Relaxed structures: P63/mmc WB2(0001) on I4/mcm Ta2Ni(101)

12 cells of WB2(0001) on 4 of Ta2Ni(101), with [11-20] along [010]; the film is strained by +2.6% and +0.3% in the plane and −0.6% along its normal. The learned potential PET-MAD placed the film on the substrate, for up to three pairs of terminations. DFT then relaxed up to 6 Å on each side of the interface, with the rest of the substrate held and the rest of the film rigid, and the same atoms of each slab alone.

The interface (96 B, 28 Ni, 56 Ta and 48 W atoms), relaxed in r2SCAN+rVV10:
228
Lattice="-3.8143 4.8455 0 -12.3111 -9.691 0 0 0 40.32" pbc="T T F"
Ta -12.074 -4.301 7.15
Ta -7.089 -4.301 7.15
Ta -5.919 0.545 7.15
Ta -0.934 0.545 7.15
Ni -14.568 -3.707 7.288
Ni -9.583 -3.707 7.288
Ni -8.412 1.138 7.288
Ni -3.427 1.138 7.288
Ta -14.507 -6.283 7.768
Ta -9.522 -6.283 7.768
Ta -8.351 -1.438 7.768
Ta -3.367 -1.438 7.768
Ta -12.101 -6.856 8.852
Ta -10.93 -2.011 8.852
Ta -5.946 -2.011 8.852
Ta -4.775 2.835 8.852
Ni -15.809 -4.606 9.213
Ni -10.824 -4.606 9.213
Ni -9.653 0.24 9.213
Ni -4.668 0.24 9.213
Ta -13.351 -3.909 9.523
Ta -8.366 -3.909 9.523
Ta -7.196 0.937 9.523
Ta -2.211 0.937 9.523
Ta -14.504 -6.27 10.746
Ta -9.519 -6.27 10.746
Ta -8.348 -1.424 10.746
Ta -3.364 -1.424 10.746
Ni -12.019 -5.532 11.081
Ni -7.034 -5.532 11.081
Ni -5.864 -0.686 11.081
Ni -0.879 -0.686 11.081
Ta -11.914 -8.123 11.444
Ta -10.743 -3.277 11.444
Ta -5.759 -3.277 11.444
Ta -4.588 1.568 11.444
Ta -13.308 -3.875 12.628
Ta -8.323 -3.875 12.628
Ta -7.152 0.97 12.628
Ta -2.167 0.97 12.628
Ni -13.199 -6.466 12.975
Ni -8.214 -6.466 12.975
Ni -7.043 -1.62 12.975
Ni -2.058 -1.62 12.975
Ta -10.706 -5.752 13.321
Ta -9.536 -0.906 13.321
Ta -4.551 -0.906 13.321
Ta -3.38 3.939 13.321
Ta -11.848 -8.107 14.497
Ta -4.553 1.593 14.515
Ta -10.702 -3.251 14.556
Ta -5.726 -3.245 14.557
Ni -2.035 2.295 14.839
Ni -13.179 -2.532 14.913
Ni -8.212 -2.524 14.901
Ni -3.23 -2.536 14.899
Ta -13.037 -5.119 15.2
Ta -8.1 -5.114 15.232
Ta -6.926 -0.27 15.232
Ta -1.933 -0.303 15.2
Ta -9.509 -0.827 16.438
Ta -4.513 -0.82 16.437
Ta -3.298 3.925 16.403
Ta -10.643 -5.701 16.465
Ni -3.176 1.353 16.703
Ni -14.351 -3.568 16.758
Ni -9.383 -3.469 16.8
Ni -8.219 1.357 16.798
Ta -12.96 -7.639 16.965
Ta -6.883 -2.71 17.129
Ta -5.66 2.038 17.114
Ta -11.854 -2.729 17.161
Ta -1.964 -0.419 18.276
Ta -6.851 -0.191 18.432
Ta -12.929 -5.053 18.466
Ta -8.19 -5.046 18.454
Ni -15.774 -4.623 18.725
Ta -10.623 -7.166 18.815
Ni -10.551 -4.301 18.846
Ni -5.672 -4.307 18.834
Ta -4.418 -2.064 18.848
Ta -9.209 -1.959 18.835
Ni -4.263 0.672 18.798
Ta -2.477 2.525 18.829
W -12.045 -3.428 20.837
W -13.095 -6.401 20.91
W -7.095 -5.544 20.95
W -14.949 -3.978 20.931
W -6.234 -2.697 20.864
W -8.004 -0.299 20.947
W -5.087 -0.037 20.93
W -1.996 0.538 20.884
W -6.752 2.482 20.93
W -4.003 2.943 20.903
W -10.053 -5.855 20.966
W -9.112 -3.223 21.01
B -12.849 -8.126 22.422
B -14.771 -5.704 22.43
B -11.78 -5.258 22.426
B -4.685 -1.682 22.445
B -3.629 1.178 22.425
B -9.86 -7.688 22.457
B -8.734 -4.896 22.519
B -5.799 -4.428 22.467
B -10.69 -2.452 22.48
B -7.731 -2.034 22.484
B -1.703 -1.196 22.458
B -6.613 0.747 22.478
B -11.236 -8.787 23.098
B -13.15 -6.367 23.085
B -10.16 -5.955 23.132
B -7.136 -5.55 23.129
B -12.064 -3.528 23.07
B -6.074 -2.717 23.08
B -3.073 -2.333 23.09
B -7.989 -0.287 23.121
B -4.969 0.073 23.102
B -1.968 0.525 23.074
B -3.861 2.927 23.074
B -9.066 -3.117 23.157
W -12.891 -8.108 24.685
W -9.881 -7.703 24.69
W -14.788 -5.701 24.682
W -11.791 -5.269 24.685
W -8.775 -4.876 24.719
W -5.78 -4.456 24.694
W -10.695 -2.452 24.706
W -7.69 -2.029 24.704
W -4.685 -1.656 24.686
W -1.676 -1.225 24.684
W -6.592 0.783 24.706
W -3.582 1.185 24.676
B -11.249 -8.773 26.268
B -11.52 -7.024 26.268
B -8.515 -6.62 26.268
B -13.156 -6.35 26.268
B -10.151 -5.946 26.268
B -7.146 -5.542 26.268
B -13.428 -4.601 26.268
B -10.422 -4.197 26.268
B -7.417 -3.794 26.268
B -12.058 -3.523 26.268
B -4.411 -3.39 26.268
B -9.053 -3.12 26.268
B -6.047 -2.716 26.268
B -3.042 -2.312 26.268
B -9.324 -1.371 26.268
B -6.318 -0.967 26.268
B -3.313 -0.563 26.268
B -7.955 -0.293 26.268
B -0.307 -0.16 26.268
B -4.949 0.111 26.268
B -1.944 0.515 26.268
B -5.22 1.859 26.268
B -2.215 2.263 26.268
B -3.851 2.937 26.268
W -12.889 -8.101 27.839
W -9.883 -7.698 27.839
W -14.796 -5.679 27.839
W -11.79 -5.275 27.839
W -8.785 -4.871 27.839
W -5.78 -4.467 27.839
W -10.692 -2.448 27.839
W -7.687 -2.045 27.839
W -4.681 -1.641 27.839
W -1.676 -1.237 27.839
W -6.589 0.782 27.839
W -3.583 1.186 27.839
B -11.258 -8.782 29.397
B -13.165 -6.359 29.397
B -10.159 -5.956 29.397
B -7.154 -5.552 29.397
B -12.066 -3.533 29.397
B -9.061 -3.129 29.397
B -6.056 -2.725 29.397
B -3.05 -2.322 29.397
B -7.963 -0.303 29.397
B -4.957 0.101 29.397
B -1.952 0.505 29.397
B -3.859 2.928 29.397
B -12.888 -8.102 30.049
B -9.883 -7.698 30.049
B -14.796 -5.679 30.049
B -11.79 -5.275 30.049
B -8.785 -4.871 30.049
B -5.779 -4.468 30.049
B -10.692 -2.449 30.049
B -7.687 -2.045 30.049
B -4.681 -1.641 30.049
B -1.676 -1.237 30.049
B -6.588 0.782 30.049
B -3.583 1.186 30.049
W -11.255 -8.779 31.631
W -13.162 -6.356 31.631
W -10.157 -5.952 31.631
W -7.152 -5.549 31.631
W -12.064 -3.53 31.631
W -9.059 -3.126 31.631
W -6.053 -2.722 31.631
W -3.048 -2.318 31.631
W -7.96 -0.299 31.631
W -4.955 0.104 31.631
W -1.95 0.508 31.631
W -3.857 2.931 31.631
B -12.898 -8.111 33.19
B -9.893 -7.707 33.19
B -11.528 -7.033 33.175
B -8.523 -6.629 33.175
B -14.805 -5.688 33.19
B -11.8 -5.284 33.19
B -8.795 -4.88 33.19
B -13.435 -4.61 33.175
B -5.789 -4.477 33.19
B -10.43 -4.207 33.175
B -7.425 -3.803 33.175
B -4.419 -3.399 33.175
B -10.702 -2.458 33.19
B -7.696 -2.054 33.19
B -4.691 -1.65 33.19
B -9.332 -1.38 33.175
B -1.685 -1.246 33.19
B -6.326 -0.976 33.175
B -3.321 -0.572 33.175
B -0.316 -0.169 33.175
B -6.598 0.773 33.19
B -3.593 1.177 33.19
B -5.228 1.85 33.175
B -2.223 2.254 33.175

The strained slab of P63/mmc WB2(0001) alone (96 B and 48 W atoms), relaxed in r2SCAN+rVV10:
144
Lattice="-3.8143 4.8455 0 -12.3111 -9.691 0 0 0 25.6" pbc="T T F"
W -11.265 -8.804 6.672
W -13.172 -6.381 6.671
W -10.167 -5.978 6.672
W -7.162 -5.574 6.672
W -12.074 -3.555 6.672
W -9.069 -3.151 6.671
W -6.064 -2.747 6.672
W -3.058 -2.344 6.671
W -7.971 -0.324 6.672
W -4.965 0.079 6.671
W -1.96 0.483 6.672
W -3.867 2.906 6.672
B -12.891 -8.121 8.149
B -9.885 -7.718 8.149
B -14.798 -5.699 8.149
B -11.793 -5.295 8.149
B -8.787 -4.891 8.149
B -5.782 -4.488 8.149
B -10.694 -2.469 8.149
B -7.689 -2.065 8.149
B -4.683 -1.661 8.149
B -1.678 -1.257 8.149
B -6.591 0.762 8.149
B -3.585 1.165 8.149
B -11.258 -8.798 8.784
B -13.165 -6.375 8.784
B -10.16 -5.972 8.784
B -7.154 -5.568 8.784
B -12.067 -3.549 8.784
B -9.061 -3.145 8.784
B -6.056 -2.741 8.784
B -3.051 -2.337 8.784
B -7.963 -0.319 8.784
B -4.958 0.085 8.784
B -1.952 0.489 8.785
B -3.859 2.912 8.784
W -12.889 -8.12 10.4
W -9.883 -7.716 10.4
W -14.796 -5.697 10.4
W -11.791 -5.293 10.4
W -8.785 -4.89 10.4
W -5.78 -4.486 10.4
W -10.692 -2.467 10.4
W -7.687 -2.063 10.4
W -4.681 -1.659 10.4
W -1.676 -1.256 10.4
W -6.589 0.763 10.4
W -3.583 1.167 10.4
B -11.248 -8.791 11.975
B -11.52 -7.042 11.975
B -8.514 -6.638 11.975
B -13.156 -6.368 11.975
B -10.15 -5.964 11.975
B -7.145 -5.56 11.975
B -13.427 -4.619 11.975
B -10.421 -4.216 11.975
B -7.416 -3.812 11.975
B -12.057 -3.542 11.975
B -4.41 -3.408 11.975
B -9.052 -3.138 11.975
B -6.047 -2.734 11.975
B -3.041 -2.33 11.975
B -9.323 -1.389 11.975
B -6.317 -0.985 11.975
B -3.312 -0.581 11.975
B -7.954 -0.311 11.975
B -0.307 -0.178 11.975
B -4.948 0.093 11.975
B -1.943 0.496 11.975
B -5.219 1.841 11.975
B -2.214 2.245 11.975
B -3.85 2.919 11.975
W -12.888 -8.12 13.546
W -9.883 -7.716 13.546
W -14.795 -5.697 13.546
W -11.79 -5.293 13.546
W -8.784 -4.889 13.546
W -5.779 -4.486 13.546
W -10.691 -2.467 13.546
W -7.686 -2.063 13.546
W -4.681 -1.659 13.546
W -1.675 -1.255 13.546
W -6.588 0.764 13.546
W -3.582 1.168 13.546
B -11.257 -8.8 15.104
B -13.164 -6.378 15.104
B -10.158 -5.974 15.104
B -7.153 -5.57 15.104
B -12.066 -3.551 15.104
B -9.06 -3.147 15.104
B -6.055 -2.743 15.104
B -3.049 -2.34 15.104
B -7.962 -0.321 15.104
B -4.957 0.083 15.104
B -1.951 0.487 15.104
B -3.858 2.91 15.104
B -12.888 -8.12 15.755
B -9.882 -7.716 15.755
B -14.795 -5.697 15.755
B -11.789 -5.293 15.755
B -8.784 -4.889 15.755
B -5.779 -4.486 15.755
B -10.691 -2.467 15.755
B -7.686 -2.063 15.755
B -4.68 -1.659 15.755
B -1.675 -1.255 15.755
B -6.587 0.764 15.755
B -3.582 1.167 15.755
W -11.255 -8.797 17.338
W -13.162 -6.374 17.338
W -10.156 -5.971 17.338
W -7.151 -5.567 17.338
W -12.063 -3.548 17.338
W -9.058 -3.144 17.338
W -6.053 -2.74 17.338
W -3.047 -2.336 17.338
W -7.96 -0.317 17.338
W -4.954 0.086 17.338
W -1.949 0.49 17.338
W -3.856 2.913 17.338
B -12.898 -8.129 18.897
B -9.892 -7.725 18.897
B -11.527 -7.051 18.881
B -8.522 -6.647 18.881
B -14.805 -5.706 18.897
B -11.799 -5.302 18.897
B -8.794 -4.898 18.897
B -13.435 -4.628 18.881
B -5.788 -4.495 18.897
B -10.429 -4.225 18.881
B -7.424 -3.821 18.881
B -4.418 -3.417 18.881
B -10.701 -2.476 18.897
B -7.696 -2.072 18.897
B -4.69 -1.668 18.897
B -9.331 -1.398 18.881
B -1.685 -1.264 18.897
B -6.326 -0.994 18.881
B -3.32 -0.591 18.881
B -0.315 -0.187 18.881
B -6.597 0.755 18.897
B -3.592 1.158 18.897
B -5.227 1.832 18.881
B -2.222 2.236 18.881

The interface (96 B, 28 Ni, 56 Ta and 48 W atoms), relaxed in r2SCAN+rVV10:
228
Lattice="-3.8143 4.8455 0 -12.3111 -9.691 0 0 0 40.32" pbc="T T F"
Ta -12.074 -4.301 7.336
Ta -7.089 -4.301 7.336
Ta -5.919 0.545 7.336
Ta -0.934 0.545 7.336
Ni -14.568 -3.707 7.474
Ni -9.583 -3.707 7.474
Ni -8.412 1.138 7.474
Ni -3.427 1.138 7.474
Ta -14.507 -6.283 7.953
Ta -9.522 -6.283 7.953
Ta -8.351 -1.438 7.953
Ta -3.367 -1.438 7.953
Ta -12.101 -6.856 9.037
Ta -10.93 -2.011 9.037
Ta -5.946 -2.011 9.037
Ta -4.775 2.835 9.037
Ni -15.809 -4.606 9.399
Ni -10.824 -4.606 9.399
Ni -9.653 0.24 9.399
Ni -4.668 0.24 9.399
Ta -13.351 -3.909 9.709
Ta -8.366 -3.909 9.709
Ta -7.196 0.937 9.709
Ta -2.211 0.937 9.709
Ta -14.504 -6.27 10.932
Ta -9.519 -6.27 10.932
Ta -8.348 -1.424 10.932
Ta -3.364 -1.424 10.932
Ni -12.019 -5.532 11.267
Ni -7.034 -5.532 11.267
Ni -5.864 -0.686 11.267
Ni -0.879 -0.686 11.267
Ta -11.914 -8.123 11.63
Ta -10.743 -3.277 11.63
Ta -5.759 -3.277 11.63
Ta -4.588 1.568 11.63
Ta -13.308 -3.875 12.814
Ta -8.323 -3.875 12.814
Ta -7.152 0.97 12.814
Ta -2.167 0.97 12.814
Ni -13.199 -6.466 13.16
Ni -8.214 -6.466 13.16
Ni -7.043 -1.62 13.16
Ni -2.058 -1.62 13.16
Ta -10.706 -5.752 13.506
Ta -9.536 -0.906 13.506
Ta -4.551 -0.906 13.506
Ta -3.38 3.939 13.506
Ta -11.89 -8.082 14.745
Ta -10.681 -3.25 14.692
Ta -5.686 -3.273 14.689
Ta -4.494 1.59 14.676
Ni -7.029 2.297 15.017
Ni -9.423 -7.359 15.067
Ni -8.169 -2.564 15.065
Ni -2.075 2.361 15.121
Ta -8.035 -5.147 15.379
Ta -6.882 -0.32 15.387
Ta -13.159 -5.083 15.456
Ta -1.923 -0.206 15.471
Ta -10.705 -5.614 16.561
Ta -9.428 -0.929 16.644
Ta -4.438 -0.899 16.629
Ta -3.376 4.08 16.832
Ni -9.323 -3.573 16.912
Ni -8.143 1.319 16.94
Ni -10.61 -8.162 17.098
Ni -3.269 1.477 17.072
Ta -5.714 2.093 17.067
Ta -6.768 -2.96 17.229
Ta -11.904 -2.69 17.174
Ta -13.044 -7.472 17.315
Ta -13.167 -4.952 18.448
Ta -6.819 -0.445 18.393
Ta -2.003 -0.071 18.558
Ni -10.646 -4.017 18.849
Ni -9.231 0.439 18.937
Ta -8.824 -2.388 19.006
Ni -4.479 0.189 18.966
Ta -7.735 -5.533 19.127
Ta -10.724 -6.482 19.201
Ta -3.668 -2.461 19.23
Ta -4.151 2.685 19.3
Ni -11.795 -9.07 19.487
B -11.217 -2.686 20.585
B -12.38 -5.584 20.709
B -9.386 -5.061 20.698
B -6.962 -1.189 20.726
B -7.206 0.534 20.694
B -5.766 1.585 20.745
B -10.388 -7.99 20.845
B -12.068 -7.318 20.848
B -9.032 -6.874 20.757
B -13.932 -4.882 20.791
B -6.363 -4.612 20.798
B -11.03 -4.453 20.781
B -8.015 -3.934 20.82
B -5.02 -3.546 20.821
B -5.304 -1.789 20.758
B -2.202 -1.472 20.755
B -3.854 -0.742 20.78
B -0.832 -0.407 20.816
B -1.119 1.319 20.777
B -9.899 -1.537 20.896
B -4.088 0.96 20.861
B -2.686 2.002 20.885
B -2.972 3.749 20.892
B -8.281 -2.226 21.11
W -11.785 -9.022 22.433
W -13.679 -6.609 22.408
W -10.683 -6.182 22.402
W -7.728 -5.751 22.412
W -12.591 -3.76 22.386
W -9.694 -3.39 22.429
W -6.581 -2.911 22.433
W -3.613 -2.521 22.41
W -5.55 -0.106 22.412
W -2.472 0.248 22.417
W -4.417 2.693 22.424
W -8.508 -0.441 22.451
B -12.064 -7.28 23.977
B -9.071 -6.852 23.957
B -13.974 -4.845 23.961
B -10.99 -4.454 23.968
B -7.985 -4.031 23.958
B -4.977 -3.598 23.982
B -9.911 -1.591 23.968
B -6.891 -1.177 23.971
B -3.885 -0.8 23.962
B -0.861 -0.407 23.977
B -5.798 1.64 23.964
B -2.775 2.012 23.982
B -11.796 -9.014 24.618
B -13.706 -6.59 24.607
B -10.706 -6.188 24.603
B -7.712 -5.767 24.593
B -12.617 -3.757 24.595
B -9.62 -3.343 24.603
B -6.62 -2.934 24.615
B -3.605 -2.528 24.605
B -8.525 -0.515 24.617
B -5.513 -0.111 24.601
B -2.501 0.277 24.61
B -4.402 2.701 24.616
W -12.091 -7.261 26.195
W -9.085 -6.857 26.195
W -13.998 -4.838 26.195
W -10.992 -4.434 26.195
W -7.987 -4.03 26.195
W -4.982 -3.627 26.195
W -9.894 -1.608 26.195
W -6.889 -1.204 26.195
W -3.883 -0.8 26.195
W -0.878 -0.396 26.195
W -5.791 1.623 26.195
W -2.785 2.027 26.195
B -11.824 -9.012 27.767
B -10.455 -7.934 27.766
B -13.731 -6.59 27.767
B -10.726 -6.186 27.767
B -7.72 -5.782 27.767
B -12.362 -5.512 27.766
B -9.356 -5.108 27.766
B -6.351 -4.704 27.766
B -12.633 -3.763 27.767
B -9.627 -3.359 27.767
B -6.622 -2.955 27.767
B -11.264 -2.685 27.766
B -3.617 -2.552 27.767
B -8.258 -2.281 27.766
B -5.253 -1.877 27.766
B -2.247 -1.474 27.766
B -8.529 -0.533 27.767
B -5.524 -0.129 27.767
B -2.518 0.275 27.767
B -7.16 0.545 27.766
B -4.154 0.949 27.766
B -1.149 1.353 27.766
B -4.425 2.698 27.767
B -3.056 3.776 27.766
W -12.091 -7.261 29.316
W -9.085 -6.857 29.316
W -13.998 -4.838 29.316
W -10.992 -4.435 29.316
W -7.987 -4.031 29.316
W -4.982 -3.627 29.316
W -9.894 -1.608 29.316
W -6.889 -1.204 29.316
W -3.883 -0.801 29.316
W -0.878 -0.397 29.316
W -5.79 1.622 29.316
W -2.785 2.026 29.316
B -11.818 -9.007 30.913
B -13.725 -6.584 30.913
B -10.719 -6.18 30.913
B -7.714 -5.776 30.913
B -12.627 -3.757 30.913
B -9.621 -3.354 30.913
B -6.616 -2.95 30.913
B -3.61 -2.546 30.913
B -8.523 -0.527 30.913
B -5.517 -0.123 30.913
B -2.512 0.281 30.913
B -4.419 2.703 30.913
B -12.091 -7.261 31.562
B -9.085 -6.857 31.562
B -13.998 -4.838 31.562
B -10.992 -4.434 31.562
B -7.987 -4.031 31.562
B -4.982 -3.627 31.562
B -9.894 -1.608 31.562
B -6.889 -1.204 31.562
B -3.883 -0.8 31.562
B -0.878 -0.397 31.562
B -5.79 1.622 31.562
B -2.785 2.026 31.562
W -11.81 -9.001 33.038
W -13.717 -6.578 33.038
W -10.712 -6.175 33.038
W -7.706 -5.771 33.038
W -12.619 -3.752 33.038
W -9.614 -3.348 33.038
W -6.608 -2.944 33.038
W -3.603 -2.54 33.038
W -8.515 -0.521 33.038
W -5.51 -0.118 33.038
W -2.504 0.286 33.038
W -4.412 2.709 33.038

The strained slab of P63/mmc WB2(0001) alone (96 B and 48 W atoms), relaxed in r2SCAN+rVV10:
144
Lattice="-3.8143 4.8455 0 -12.3111 -9.691 0 0 0 25.6" pbc="T T F"
B -10.52 -7.938 6.677
B -12.156 -7.264 6.682
B -9.151 -6.86 6.682
B -12.427 -5.515 6.677
B -9.422 -5.111 6.677
B -14.063 -4.841 6.682
B -6.416 -4.707 6.677
B -11.058 -4.438 6.682
B -8.053 -4.034 6.682
B -5.047 -3.63 6.682
B -11.329 -2.689 6.677
B -8.323 -2.285 6.677
B -5.318 -1.881 6.677
B -9.96 -1.611 6.682
B -2.312 -1.477 6.677
B -6.954 -1.207 6.682
B -3.949 -0.803 6.682
B -0.943 -0.4 6.682
B -7.225 0.542 6.677
B -4.22 0.946 6.677
B -1.214 1.349 6.677
B -5.856 1.619 6.682
B -2.85 2.023 6.682
B -3.121 3.772 6.677
W -11.891 -9.017 8.271
W -13.798 -6.595 8.271
W -10.793 -6.191 8.271
W -7.787 -5.787 8.271
W -12.7 -3.768 8.271
W -9.694 -3.364 8.271
W -6.689 -2.96 8.271
W -3.684 -2.557 8.271
W -8.596 -0.538 8.271
W -5.591 -0.134 8.271
W -2.585 0.27 8.271
W -4.493 2.693 8.271
B -12.168 -7.273 9.841
B -9.162 -6.869 9.841
B -14.075 -4.85 9.841
B -11.069 -4.447 9.841
B -8.064 -4.043 9.841
B -5.059 -3.639 9.841
B -9.971 -1.62 9.841
B -6.966 -1.216 9.841
B -3.96 -0.812 9.841
B -0.955 -0.409 9.841
B -5.867 1.61 9.841
B -2.862 2.014 9.841
B -11.892 -9.018 10.458
B -13.799 -6.596 10.458
B -10.794 -6.192 10.458
B -7.789 -5.788 10.458
B -12.701 -3.769 10.458
B -9.696 -3.365 10.458
B -6.69 -2.961 10.458
B -3.685 -2.558 10.458
B -8.598 -0.539 10.458
B -5.592 -0.135 10.458
B -2.587 0.269 10.458
B -4.494 2.692 10.458
W -12.167 -7.273 12.055
W -9.162 -6.869 12.055
W -14.074 -4.85 12.055
W -11.069 -4.446 12.055
W -8.064 -4.042 12.055
W -5.058 -3.639 12.055
W -9.971 -1.62 12.055
W -6.965 -1.216 12.055
W -3.96 -0.812 12.055
W -0.955 -0.408 12.055
W -5.867 1.611 12.055
W -2.862 2.015 12.055
B -11.9 -9.024 13.626
B -10.531 -7.946 13.626
B -13.808 -6.602 13.626
B -10.802 -6.198 13.626
B -7.797 -5.794 13.626
B -12.438 -5.524 13.626
B -9.433 -5.12 13.626
B -6.427 -4.716 13.626
B -12.709 -3.775 13.626
B -9.704 -3.371 13.626
B -6.698 -2.967 13.626
B -11.34 -2.697 13.626
B -3.693 -2.563 13.626
B -8.335 -2.293 13.626
B -5.329 -1.889 13.626
B -2.324 -1.486 13.626
B -8.606 -0.545 13.626
B -5.6 -0.141 13.626
B -2.595 0.263 13.626
B -7.236 0.533 13.626
B -4.231 0.937 13.626
B -1.225 1.341 13.626
B -4.502 2.686 13.626
B -3.133 3.764 13.626
W -12.167 -7.273 15.176
W -9.162 -6.869 15.176
W -14.074 -4.85 15.176
W -11.069 -4.447 15.176
W -8.064 -4.043 15.176
W -5.058 -3.639 15.176
W -9.971 -1.62 15.176
W -6.965 -1.216 15.176
W -3.96 -0.813 15.176
W -0.954 -0.409 15.176
W -5.867 1.61 15.176
W -2.862 2.014 15.176
B -11.894 -9.019 16.773
B -13.801 -6.596 16.773
B -10.796 -6.192 16.773
B -7.791 -5.788 16.773
B -12.703 -3.769 16.773
B -9.698 -3.366 16.773
B -6.692 -2.962 16.773
B -3.687 -2.558 16.773
B -8.599 -0.539 16.773
B -5.594 -0.135 16.773
B -2.589 0.269 16.773
B -4.496 2.691 16.773
B -12.167 -7.273 17.422
B -9.162 -6.869 17.422
B -14.074 -4.85 17.422
B -11.069 -4.446 17.422
B -8.063 -4.043 17.422
B -5.058 -3.639 17.422
B -9.971 -1.62 17.422
B -6.965 -1.216 17.422
B -3.96 -0.812 17.422
B -0.954 -0.409 17.422
B -5.867 1.61 17.422
B -2.861 2.014 17.422
W -11.887 -9.013 18.898
W -13.794 -6.59 18.898
W -10.788 -6.186 18.898
W -7.783 -5.783 18.898
W -12.696 -3.764 18.898
W -9.69 -3.36 18.898
W -6.685 -2.956 18.898
W -3.679 -2.552 18.898
W -8.592 -0.533 18.898
W -5.586 -0.13 18.898
W -2.581 0.274 18.898
W -4.488 2.697 18.898
